Relaxed structures from a DFT study of these cases:
- a Si vacancy with added 2 H near the interface of SiO2 on the polar faces of 4H-SiC
- a Si vacancy near the interface of SiO2 on the polar faces of 4H-SiC

They can include metastable forms and reference structures, such as a clean host or a free molecule. Learned potentials proposed many of the starting structures, and made any amorphous part.

A periodic cell (C91H10O63Si119), relaxed in r2SCAN:
283
Lattice="11.0972 0 0 -0.4268 11.089 0 -0.8096 0.6209 25.9901" pbc="T T T"
C 4.059 4.633 0.492
C 4.928 1.633 0.635
C 3.17 7.623 0.615
C 10.848 0.109 0.748
C 7.959 1.038 0.721
C 1.883 2.38 0.744
C 0.97 5.298 0.713
C 6.157 6.86 0.686
C 8.274 9.024 0.688
C 2.315 10.558 0.743
C 10.012 3.048 0.77
C 7.032 3.886 0.762
C 9.182 6.063 0.801
C 0.181 8.286 0.788
C 5.301 9.814 0.768
Si 3.623 2.897 1.22
Si 2.752 5.851 1.157
Si 6.594 2.172 1.333
Si 5.737 5.127 1.279
Si 7.853 7.318 1.338
Si 4.877 8.082 1.318
Si 1.894 8.816 1.328
Si 7.032 10.318 1.255
Si 4.031 11.04 1.347
Si 1.457 0.659 1.363
Si 0.603 3.576 1.369
Si 8.736 4.313 1.376
Si -0.227 6.582 1.42
Si 9.981 9.496 1.362
Si 9.631 1.362 1.48
C 3.618 2.896 3.148
C 2.75 5.84 3.112
C 1.466 0.667 3.244
C 6.593 2.147 3.22
C 0.617 3.607 3.249
C 8.735 4.352 3.249
C 5.728 5.107 3.18
C 7.876 7.315 3.22
C 4.878 8.068 3.201
C 1.903 8.803 3.217
C 9.998 9.519 3.243
C 7.033 10.308 3.177
C 4.032 11.033 3.227
C 9.6 1.385 3.316
C -0.222 6.568 3.274
Si 6.169 0.425 3.846
Si 3.181 1.177 3.841
Si 5.308 3.381 3.827
Si 2.339 4.123 3.807
Si 7.439 5.59 3.84
Si 4.449 6.337 3.808
Si 1.496 7.07 3.837
Si 6.591 8.567 3.821
Si 3.606 9.303 3.849
Si 0.207 1.894 3.908
Si 8.297 2.629 3.878
Si 10.444 4.841 3.88
Si 9.583 7.802 3.873
Si 0.616 10.026 3.864
Si 8.725 10.748 3.885
C 6.168 0.412 5.741
C 3.179 1.172 5.744
C 5.312 3.373 5.727
C 2.342 4.122 5.721
C 7.444 5.591 5.731
C 4.457 6.337 5.713
C 1.495 7.072 5.734
C 6.593 8.56 5.722
C 3.609 9.299 5.744
C 0.197 1.897 5.785
C 8.295 2.629 5.761
C 10.443 4.849 5.76
C 9.589 7.806 5.755
C 0.618 10.032 5.758
C 8.723 10.753 5.767
Si 5.732 5.101 6.343
Si 7.872 7.323 6.347
Si 1.478 0.67 6.393
Si 9.576 1.394 6.381
Si 6.584 2.131 6.369
Si 3.611 2.89 6.375
Si 0.639 3.629 6.374
Si 8.728 4.358 6.366
Si 2.765 5.841 6.366
Si -0.213 6.578 6.363
Si 4.888 8.06 6.356
Si 1.905 8.802 6.37
Si 10.01 9.531 6.39
Si 7.014 10.272 6.383
Si 4.031 11.024 6.373
C 8.733 4.356 8.246
C 5.733 5.097 8.221
C -0.206 6.585 8.242
C 7.876 7.327 8.218
C 1.472 0.677 8.285
C 9.572 1.391 8.256
C 6.579 2.119 8.255
C 3.613 2.886 8.278
C 0.644 3.633 8.255
C 2.766 5.84 8.262
C 4.897 8.053 8.264
C 1.902 8.812 8.254
C 10.009 9.536 8.277
C 7.013 10.272 8.273
C 4.021 11.023 8.264
Si 6.995 3.849 8.836
Si 9.171 6.113 8.827
Si 7.868 0.907 8.916
Si 4.878 1.647 8.934
Si 1.908 2.406 8.92
Si 10.039 3.107 8.851
Si 4.04 4.611 8.908
Si 1.062 5.353 8.908
Si 6.187 6.808 8.862
Si 3.18 7.58 8.894
Si 0.202 8.306 8.898
Si 8.293 9.04 8.899
Si 5.294 9.788 8.909
Si 2.324 10.53 8.906
Si -0.669 11.269 8.905
C 10.053 3.095 10.715
C 6.994 3.828 10.691
C 9.18 6.117 10.681
C 6.252 6.745 10.731
C 3.023 7.56 10.737
C 7.873 0.906 10.833
C 1.904 2.418 10.829
C 4.049 4.614 10.821
C 1.065 5.351 10.822
C 0.185 8.308 10.794
C 8.291 9.036 10.8
C 5.306 9.945 10.757
C 2.306 10.546 10.8
C -0.675 11.28 10.8
C 4.87 1.658 10.869
Si 8.737 4.353 11.11
H 5.495 7.453 11.062
Si 1.459 0.69 11.415
Si 5.786 5.072 11.399
Si -0.243 6.568 11.404
Si 7.899 7.292 11.406
Si 1.902 8.832 11.44
Si 10.005 9.554 11.404
Si 9.583 1.426 11.459
Si 6.603 2.149 11.456
Si 3.593 2.91 11.505
Si 0.606 3.628 11.461
Si 2.797 5.859 11.469
Si 7.006 10.246 11.467
Si 3.99 10.99 11.5
H 4.915 8.213 12.58
C 8.738 4.346 12.836
C 1.471 0.688 13.274
C 5.815 5.09 13.288
C -0.279 6.542 13.308
C 7.899 7.28 13.316
C 1.885 8.81 13.32
C 10.014 9.567 13.273
C 9.583 1.459 13.439
C 6.618 2.177 13.39
C 0.566 3.635 13.417
C 2.794 5.872 13.371
C 7.017 10.274 13.361
C 4.008 10.987 13.424
C 3.58 2.93 13.467
C 4.92 8.085 13.67
Si 7.638 5.444 13.819
Si 8.354 2.884 13.892
Si 10.196 4.8 13.863
Si 1.427 7.081 13.909
Si 9.605 7.824 13.866
Si 0.612 10.057 13.899
Si 8.732 10.787 13.947
Si 6.162 0.432 13.981
Si 3.156 1.16 13.974
Si 0.223 1.884 14.006
Si 5.347 3.413 13.973
Si 4.555 6.296 13.979
Si 2.249 4.206 14.05
Si 6.685 8.537 14.061
Si 3.532 9.247 14.135
C 8.722 4.409 15.163
H 1.276 7.141 15.358
O 9.589 7.969 15.5
O 0.651 10.229 15.545
O 6.049 0.439 15.599
O 2.95 1.041 15.607
O 5.508 3.591 15.611
O 4.77 6.112 15.605
O 8.767 10.543 15.583
O 0.429 1.675 15.67
O 1.998 4.487 15.669
O 7.054 8.576 15.679
O 3.231 9.012 15.745
Si 1.527 0.554 16.239
H 8.703 4.447 16.249
Si 8.555 9.034 16.174
Si 5.175 4.862 16.558
H 10.393 1.763 17.095
Si 2.395 5.116 17.119
O 2.442 6.733 17.133
Si 6.211 0.766 17.16
Si 3.042 8.245 17.174
O 7.443 1.798 17.323
O 3.865 4.523 17.444
O 6.269 5.237 17.681
O 8.826 8.987 17.742
O 4.88 1.486 17.758
O 4.526 8.189 17.805
O 1.235 11.491 17.838
O 6.063 10.427 17.886
O 10.011 1.538 17.955
O 2.044 9.063 18.151
O 1.483 4.557 18.334
Si 8.603 2.163 18.39
O 8.725 3.785 18.527
Si 5.573 9.076 18.643
O 8.952 6.496 18.71
Si 8.405 8.007 18.955
O 6.792 8.085 19.022
Si 1.46 10.329 18.976
Si 4.547 2.217 19.172
O 2.979 2.584 19.312
Si 5.88 5.034 19.283
O 5.468 3.487 19.475
Si 8.704 5.09 19.491
Si 1.868 3.692 19.666
H 4.838 5.95 19.738
O 0.037 10.061 19.679
O 8.155 1.459 19.779
O 4.85 9.542 19.998
O 0.514 2.99 20.214
O 7.232 5.238 20.151
O 2.497 10.67 20.195
O 4.972 1.147 20.297
O 9.035 8.598 20.308
O 9.807 4.885 20.648
Si 4.054 10.754 20.686
Si 10.073 9.712 20.845
O 2.42 4.657 20.878
Si 8.652 1.184 21.287
Si -0.527 3.613 21.305
O 9.232 11.002 21.341
O 9.498 2.498 21.735
O 1.046 6.712 21.749
O -0.235 9.044 22.092
O 7.332 0.949 22.212
Si 1.643 5.261 22.174
O 4.513 10.662 22.237
O 0.402 4.232 22.504
Si 0.189 7.647 22.758
Si 5.615 11.526 23.072
O 9.96 6.801 23.195
O 2.53 5.526 23.502
O 5.214 1.572 23.835
O 1.138 7.916 24.049
O 8.831 4.46 24.087
O 4.095 3.701 24.21
O 9.767 2.032 24.306
O 5.081 5.987 24.3
O 3.935 8.179 24.258
O 6.676 8.246 24.265
O 2.387 10.115 24.322
O 8.707 10.374 24.321
O 6.161 10.655 24.306
O -0.003 11.233 24.32
O 2.613 1.583 24.355
Si 9.587 5.877 24.461
Si 3.676 5.18 24.597
Si 4.064 2.208 24.744
Si 5.321 7.511 24.808
Si 2.441 8.56 24.758
Si 7.316 9.668 24.826
Si 1.496 11.316 24.891
Si 9.631 11.624 24.875
Si 8.798 3.121 25.033
O 7.446 2.139 25.312
O -0.096 5.662 25.273
O 8.544 6.762 25.342
H 0.992 3.014 25.639
H 6.255 4.495 25.658
H -0.648 8.86 25.683
H 4.459 10.446 25.666

A periodic cell (C91H10O63Si119), relaxed in r2SCAN:
283
Lattice="11.0972 0 0 -0.4268 11.089 0 -0.8096 0.6209 25.9901" pbc="T T T"
C 4.062 4.633 0.495
C 4.932 1.632 0.636
C 3.172 7.623 0.617
C 7.962 1.038 0.723
C 1.887 2.38 0.746
C 0.973 5.299 0.716
C 6.159 6.861 0.689
C 8.277 9.024 0.69
C 2.318 10.557 0.746
C 10.852 0.109 0.75
C 10.014 3.049 0.772
C 7.034 3.887 0.765
C 9.184 6.064 0.804
C 0.185 8.286 0.79
C 5.305 9.813 0.772
Si 3.626 2.896 1.222
Si 2.756 5.851 1.158
Si 6.597 2.172 1.334
Si 5.74 5.127 1.282
Si 7.855 7.319 1.341
Si 4.879 8.083 1.321
Si 1.897 8.816 1.331
Si 7.035 10.318 1.258
Si 4.034 11.04 1.349
Si 1.46 0.659 1.365
Si 0.606 3.576 1.37
Si 8.739 4.314 1.377
Si -0.224 6.582 1.422
Si 9.985 9.497 1.363
Si 9.634 1.362 1.481
C 3.621 2.896 3.15
C 2.753 5.841 3.115
C 1.47 0.666 3.247
C 6.597 2.148 3.222
C 0.621 3.607 3.25
C 5.731 5.109 3.184
C 7.878 7.317 3.224
C 4.881 8.069 3.206
C 1.908 8.803 3.221
C 10.002 9.519 3.245
C 7.036 10.308 3.181
C 4.036 11.033 3.23
C 9.604 1.385 3.317
C 8.738 4.353 3.251
C -0.219 6.569 3.276
Si 6.173 0.426 3.849
Si 3.186 1.177 3.844
Si 5.312 3.382 3.829
Si 2.343 4.123 3.808
Si 7.441 5.591 3.843
Si 4.452 6.339 3.813
Si 1.499 7.07 3.839
Si 6.593 8.568 3.827
Si 0.212 1.893 3.908
Si 8.301 2.63 3.879
Si 10.448 4.841 3.88
Si 9.586 7.802 3.876
Si 3.61 9.304 3.854
Si 0.621 10.025 3.867
Si 8.729 10.749 3.886
C 6.173 0.415 5.742
C 3.185 1.172 5.747
C 5.315 3.375 5.729
C 2.346 4.122 5.721
C 7.447 5.592 5.734
C 4.459 6.341 5.72
C 1.498 7.072 5.736
C 6.593 8.562 5.731
C 0.203 1.896 5.784
C 8.3 2.629 5.761
C 10.447 4.848 5.761
C 9.591 7.806 5.758
C 3.612 9.302 5.752
C 0.624 10.03 5.763
C 8.729 10.754 5.767
Si 5.734 5.102 6.347
Si 1.484 0.668 6.396
Si 9.582 1.394 6.379
Si 6.589 2.134 6.37
Si 3.616 2.891 6.377
Si 0.643 3.627 6.373
Si 8.732 4.359 6.366
Si 2.767 5.84 6.367
Si -0.211 6.577 6.363
Si 7.873 7.324 6.351
Si 4.887 8.064 6.371
Si 1.91 8.8 6.375
Si 10.014 9.531 6.391
Si 7.021 10.277 6.386
Si 4.039 11.028 6.379
C 8.737 4.358 8.245
C 5.733 5.1 8.225
C -0.205 6.583 8.242
C 7.873 7.331 8.222
C 1.483 0.672 8.287
C 9.582 1.393 8.253
C 6.586 2.124 8.254
C 3.616 2.888 8.278
C 0.649 3.629 8.253
C 2.764 5.835 8.264
C 4.896 8.064 8.289
C 1.906 8.806 8.265
C 10.014 9.536 8.278
C 7.022 10.282 8.272
C 4.035 11.028 8.272
Si 10.045 3.108 8.85
Si 6.999 3.852 8.836
Si 9.171 6.115 8.827
Si 7.881 0.917 8.915
Si 4.885 1.657 8.936
Si 1.914 2.403 8.923
Si 4.042 4.609 8.913
Si 1.058 5.346 8.906
Si 6.184 6.81 8.872
Si 3.178 7.562 8.897
Si 0.202 8.303 8.897
Si 8.296 9.044 8.9
Si 5.315 9.803 8.915
Si 2.337 10.528 8.914
Si -0.66 11.268 8.907
C 10.059 3.099 10.713
C 6.999 3.827 10.688
C 9.179 6.12 10.678
C 6.254 6.729 10.735
C 7.892 0.924 10.827
C 1.911 2.413 10.832
C 4.047 4.615 10.825
C 1.053 5.338 10.817
C 2.966 7.509 10.769
C 0.194 8.3 10.791
C 8.295 9.043 10.798
C 5.328 9.906 10.79
C 2.332 10.538 10.808
C -0.665 11.28 10.8
C 4.878 1.674 10.868
Si 8.739 4.355 11.11
H 5.485 7.374 11.15
H 5.044 8.942 11.203
Si 1.471 0.683 11.42
Si 5.791 5.061 11.402
Si -0.247 6.562 11.408
Si 7.897 7.296 11.405
Si 10.008 9.558 11.408
Si 9.591 1.433 11.459
Si 6.614 2.157 11.455
Si 3.602 2.91 11.507
Si 0.608 3.616 11.467
Si 2.775 5.822 11.496
Si 1.897 8.84 11.469
Si 7.029 10.292 11.457
Si 4.02 11.033 11.494
C 8.736 4.345 12.835
C 1.471 0.683 13.278
C 5.811 5.084 13.286
C -0.286 6.539 13.309
C 7.894 7.278 13.305
C 1.866 8.807 13.327
C 10.01 9.566 13.272
C 7.017 10.283 13.346
C 9.583 1.459 13.438
C 6.619 2.177 13.387
C 0.563 3.63 13.419
C 2.774 5.856 13.379
C 4.012 10.99 13.414
C 3.579 2.926 13.47
C 4.894 8.066 13.713
Si 7.631 5.444 13.815
Si 8.352 2.884 13.892
Si 10.192 4.798 13.864
Si 1.418 7.075 13.916
Si 9.594 7.821 13.863
Si 0.603 10.055 13.909
Si 8.725 10.786 13.945
Si 6.162 0.431 13.979
Si 3.159 1.155 13.976
Si 0.222 1.88 14.009
Si 5.347 3.409 13.975
Si 4.542 6.299 13.963
Si 6.654 8.535 14.011
Si 2.242 4.196 14.063
Si 3.537 9.235 14.098
C 8.717 4.409 15.161
H 1.263 7.135 15.364
O 9.574 7.966 15.495
O 6.052 0.444 15.597
O 2.95 1.037 15.608
O 5.514 3.571 15.613
O 4.747 6.075 15.593
O 7.037 8.582 15.639
O 0.64 10.231 15.553
O 8.76 10.542 15.579
O 0.43 1.676 15.672
O 1.988 4.474 15.68
O 3.212 9.021 15.723
Si 1.527 0.554 16.242
H 8.698 4.448 16.247
Si 8.53 9.031 16.157
Si 5.171 4.844 16.554
H 10.393 1.762 17.096
Si 2.397 5.115 17.122
O 2.448 6.732 17.125
Si 6.213 0.768 17.157
Si 3.043 8.249 17.151
O 7.445 1.799 17.321
O 3.862 4.507 17.446
O 6.264 5.227 17.677
O 8.799 8.982 17.726
O 4.882 1.487 17.759
O 4.528 8.195 17.778
O 1.236 11.493 17.841
O 6.065 10.428 17.884
O 10.013 1.539 17.958
O 2.049 9.064 18.14
O 1.486 4.565 18.344
Si 8.604 2.164 18.389
O 8.725 3.785 18.527
Si 5.569 9.074 18.631
O 8.948 6.496 18.707
Si 8.394 8.005 18.946
O 6.781 8.079 19.02
Si 1.461 10.323 18.971
Si 4.545 2.215 19.173
O 2.977 2.582 19.315
Si 5.876 5.031 19.279
O 5.465 3.485 19.482
Si 8.7 5.09 19.49
Si 1.87 3.692 19.671
H 4.834 5.948 19.73
O 0.037 10.052 19.67
O 8.154 1.459 19.779
O 4.84 9.536 19.986
O 7.227 5.239 20.148
O 0.512 2.993 20.216
O 2.492 10.663 20.197
O 4.968 1.142 20.297
O 9.027 8.602 20.296
O 9.801 4.886 20.649
Si 4.051 10.748 20.681
Si 10.071 9.709 20.835
O 2.424 4.651 20.887
Si 8.653 1.182 21.284
Si -0.53 3.615 21.305
O 9.236 11.002 21.336
O 9.498 2.497 21.736
O 1.049 6.71 21.752
O -0.239 9.039 22.084
O 7.334 0.944 22.212
Si 1.643 5.258 22.178
O 4.518 10.652 22.232
O 0.398 4.233 22.507
Si 0.19 7.647 22.755
Si 5.615 11.52 23.068
O 9.962 6.802 23.197
O 2.528 5.522 23.509
O 5.211 1.566 23.831
O 1.138 7.922 24.047
O 8.832 4.461 24.09
O 4.103 3.701 24.213
O 9.77 2.032 24.309
O 5.083 5.988 24.303
O 3.937 8.179 24.26
O 6.678 8.246 24.268
O 2.392 10.117 24.326
O 8.709 10.374 24.324
O 6.162 10.654 24.306
O 0 11.232 24.322
O 2.614 1.587 24.359
Si 9.59 5.878 24.462
Si 3.679 5.178 24.6
Si 4.068 2.206 24.743
Si 5.323 7.512 24.81
Si 2.443 8.561 24.758
Si 7.317 9.669 24.827
Si 1.499 11.318 24.893
Si 9.634 11.624 24.876
Si 8.8 3.122 25.034
O 7.447 2.14 25.314
O -0.093 5.664 25.276
O 8.548 6.764 25.345
H 0.995 3.013 25.641
H 6.256 4.497 25.66
H -0.643 8.86 25.685
H 4.462 10.445 25.669

A periodic cell (C91H10O63Si119, charge +1, net moment 1 μB), relaxed in r2SCAN:
283
Lattice="11.0972 0 0 -0.4268 11.089 0 -0.8096 0.6209 25.9901" pbc="T T T"
C 4.059 4.634 0.489
C 4.928 1.634 0.631
C 3.171 7.624 0.612
C 10.849 0.11 0.744
C 7.96 1.04 0.714
C 1.883 2.382 0.74
C 0.968 5.297 0.704
C 6.158 6.861 0.683
C 8.276 9.025 0.685
C 2.316 10.559 0.739
C 10.01 3.048 0.766
C 7.03 3.887 0.759
C 9.183 6.062 0.792
C 0.183 8.287 0.784
C 5.301 9.815 0.765
Si 3.622 2.899 1.214
Si 2.753 5.855 1.151
Si 7.03 10.32 1.248
Si 6.59 2.173 1.328
Si 5.735 5.129 1.275
Si 7.851 7.323 1.334
Si 4.876 8.085 1.313
Si 1.896 8.819 1.323
Si 4.03 11.042 1.342
Si 1.456 0.66 1.358
Si 0.6 3.576 1.364
Si 8.734 4.313 1.371
Si -0.227 6.588 1.417
Si 9.981 9.499 1.357
Si 9.631 1.363 1.476
C 3.618 2.896 3.144
C 2.748 5.84 3.109
C 1.466 0.667 3.241
C 6.594 2.147 3.217
C 0.616 3.607 3.245
C 8.734 4.353 3.246
C 5.727 5.108 3.179
C 7.876 7.316 3.217
C 4.878 8.069 3.199
C 1.904 8.804 3.215
C 10 9.519 3.24
C 7.034 10.309 3.173
C 4.033 11.033 3.225
C 9.601 1.386 3.313
C -0.222 6.568 3.27
Si 6.169 0.427 3.843
Si 3.181 1.177 3.837
Si 5.306 3.383 3.823
Si 2.338 4.123 3.803
Si 7.437 5.591 3.837
Si 4.447 6.34 3.805
Si 1.496 7.072 3.834
Si 6.589 8.57 3.818
Si 3.606 9.305 3.848
Si 0.208 1.894 3.904
Si 8.296 2.63 3.874
Si 10.443 4.842 3.876
Si 9.582 7.805 3.87
Si 0.617 10.027 3.861
Si 8.726 10.75 3.88
C 6.17 0.413 5.738
C 3.181 1.171 5.742
C 5.311 3.373 5.725
C 2.341 4.12 5.716
C 7.442 5.593 5.73
C 4.453 6.34 5.714
C 1.492 7.071 5.731
C 6.59 8.563 5.72
C 3.608 9.3 5.746
C 0.199 1.895 5.782
C 8.296 2.629 5.759
C 10.442 4.848 5.758
C 9.589 7.807 5.753
C 0.62 10.03 5.757
C 8.726 10.754 5.763
Si 5.729 5.102 6.338
Si 7.871 7.327 6.342
Si 1.481 0.667 6.392
Si 9.579 1.394 6.377
Si 6.586 2.133 6.367
Si 3.611 2.888 6.373
Si 0.639 3.626 6.37
Si 8.727 4.359 6.363
Si 2.76 5.836 6.363
Si -0.215 6.576 6.361
Si 4.887 8.063 6.36
Si 1.904 8.798 6.371
Si 10.012 9.531 6.388
Si 7.02 10.276 6.378
Si 4.034 11.025 6.372
C 8.729 4.359 8.245
C 5.723 5.1 8.218
C -0.212 6.583 8.242
C 7.872 7.337 8.214
C 1.479 0.67 8.284
C 9.576 1.393 8.254
C 6.58 2.122 8.255
C 3.612 2.884 8.276
C 0.642 3.627 8.253
C 2.754 5.834 8.256
C 4.884 8.06 8.278
C 1.9 8.801 8.257
C 10.011 9.537 8.276
C 7.022 10.28 8.267
C 4.027 11.024 8.265
Si 6.991 3.855 8.834
Si 9.163 6.117 8.826
Si 7.877 0.914 8.916
Si 4.881 1.648 8.936
Si 1.909 2.4 8.921
Si 10.038 3.107 8.852
Si 4.033 4.607 8.907
Si 1.053 5.344 8.907
Si 6.182 6.814 8.855
Si 3.168 7.558 8.889
Si 0.199 8.303 8.899
Si 8.298 9.046 8.899
Si 5.315 9.796 8.9
Si 2.332 10.52 8.91
Si -0.662 11.268 8.907
C 10.051 3.1 10.717
C 6.987 3.833 10.689
C 9.173 6.124 10.679
C 6.339 6.667 10.696
C 7.889 0.927 10.833
C 1.905 2.413 10.829
C 4.035 4.609 10.819
C 1.052 5.341 10.82
C 3.109 7.545 10.765
C 0.192 8.303 10.795
C 8.301 9.051 10.801
C 5.359 9.999 10.753
C 2.321 10.526 10.803
C -0.667 11.28 10.8
C 4.874 1.657 10.87
Si 8.727 4.362 11.113
H 4.115 7.844 11.074
Si 1.469 0.682 11.419
Si 5.756 5.073 11.419
Si -0.249 6.571 11.412
Si 7.897 7.324 11.432
Si 1.891 8.809 11.435
Si 10.017 9.552 11.409
Si 9.593 1.433 11.468
Si 6.601 2.154 11.467
Si 3.591 2.907 11.512
Si 0.601 3.628 11.467
Si 2.76 5.843 11.465
Si 7.04 10.278 11.481
Si 3.995 11.003 11.511
H 5.014 8.192 12.565
C 8.74 4.347 12.838
C 1.48 0.685 13.275
C 5.816 5.088 13.295
C -0.277 6.541 13.312
C 7.906 7.285 13.329
C 1.892 8.803 13.312
C 10.023 9.566 13.276
C 9.591 1.461 13.442
C 6.621 2.179 13.395
C 0.569 3.634 13.418
C 2.794 5.868 13.367
C 7.031 10.28 13.368
C 4.017 10.986 13.425
C 3.584 2.928 13.47
C 4.942 8.083 13.657
Si 7.639 5.445 13.826
Si 8.358 2.885 13.899
Si 10.199 4.8 13.867
Si 1.431 7.079 13.916
Si 9.613 7.826 13.879
Si 0.623 10.054 13.903
Si 6.17 0.433 13.992
Si 3.162 1.158 13.982
Si 0.232 1.883 14.013
Si 5.348 3.412 13.985
Si 4.555 6.296 13.982
Si 8.745 10.789 13.959
Si 2.249 4.206 14.059
Si 6.697 8.545 14.078
Si 3.541 9.242 14.124
C 8.723 4.41 15.164
H 1.276 7.14 15.364
O 9.597 7.972 15.509
O 0.665 10.227 15.546
O 6.05 0.44 15.604
O 2.959 1.038 15.611
O 5.513 3.598 15.616
O 4.77 6.115 15.604
O 8.784 10.545 15.591
O 0.44 1.674 15.67
O 1.994 4.488 15.672
O 7.065 8.586 15.69
O 3.249 8.991 15.728
Si 1.535 0.552 16.248
Si 8.568 9.04 16.191
H 8.704 4.449 16.25
Si 5.175 4.869 16.566
H 10.409 1.78 17.116
Si 2.393 5.117 17.126
O 2.444 6.734 17.13
Si 6.219 0.767 17.169
Si 3.053 8.243 17.172
O 7.454 1.797 17.316
O 3.863 4.523 17.442
O 6.268 5.245 17.686
O 4.889 1.489 17.763
O 4.536 8.188 17.798
O 8.837 8.992 17.755
O 1.237 11.494 17.843
O 6.07 10.425 17.887
O 10.017 1.538 17.966
O 2.056 9.072 18.138
O 1.481 4.555 18.338
Si 8.607 2.166 18.393
O 8.726 3.789 18.522
Si 5.58 9.075 18.645
O 8.958 6.498 18.709
Si 8.411 8.006 18.965
O 6.798 8.085 19.023
Si 1.464 10.326 18.977
Si 4.552 2.218 19.178
O 2.984 2.585 19.311
Si 5.884 5.038 19.291
O 5.474 3.49 19.477
Si 8.709 5.091 19.491
Si 1.871 3.689 19.67
H 4.841 5.951 19.745
O 0.041 10.051 19.674
O 8.151 1.462 19.779
O 4.85 9.54 19.996
O 0.519 2.985 20.22
O 7.238 5.241 20.154
O 2.498 10.667 20.198
O 4.975 1.146 20.301
O 9.038 8.594 20.319
O 9.813 4.884 20.645
Si 4.055 10.752 20.685
Si 10.077 9.714 20.844
O 2.422 4.656 20.88
Si 8.654 1.185 21.284
Si -0.524 3.612 21.305
O 9.237 11.006 21.336
O 9.498 2.499 21.737
O 1.048 6.715 21.747
O -0.229 9.052 22.096
O 7.336 0.945 22.215
Si 1.642 5.262 22.171
O 4.515 10.656 22.237
O 0.401 4.236 22.507
Si 0.191 7.651 22.752
Si 5.616 11.523 23.067
O 9.96 6.807 23.19
O 2.527 5.529 23.503
O 5.216 1.569 23.834
O 1.136 7.916 24.049
O 8.826 4.464 24.086
O 4.099 3.703 24.209
O 9.766 2.033 24.305
O 5.084 5.987 24.3
O 3.937 8.18 24.256
O 6.682 8.243 24.265
O 2.391 10.117 24.32
O 8.71 10.372 24.319
O 6.16 10.654 24.307
O -0.002 11.233 24.317
O 2.612 1.587 24.354
Si 9.586 5.879 24.449
Si 3.677 5.181 24.588
Si 4.066 2.208 24.735
Si 2.442 8.561 24.749
Si 5.323 7.512 24.8
Si 7.317 9.669 24.818
Si 1.497 11.318 24.883
Si 9.632 11.624 24.866
Si 8.796 3.122 25.025
O 7.444 2.139 25.311
O -0.1 5.669 25.272
O 8.551 6.767 25.343
H 0.991 3.015 25.634
H 6.252 4.496 25.654
H -0.644 8.86 25.679
H 4.459 10.446 25.662
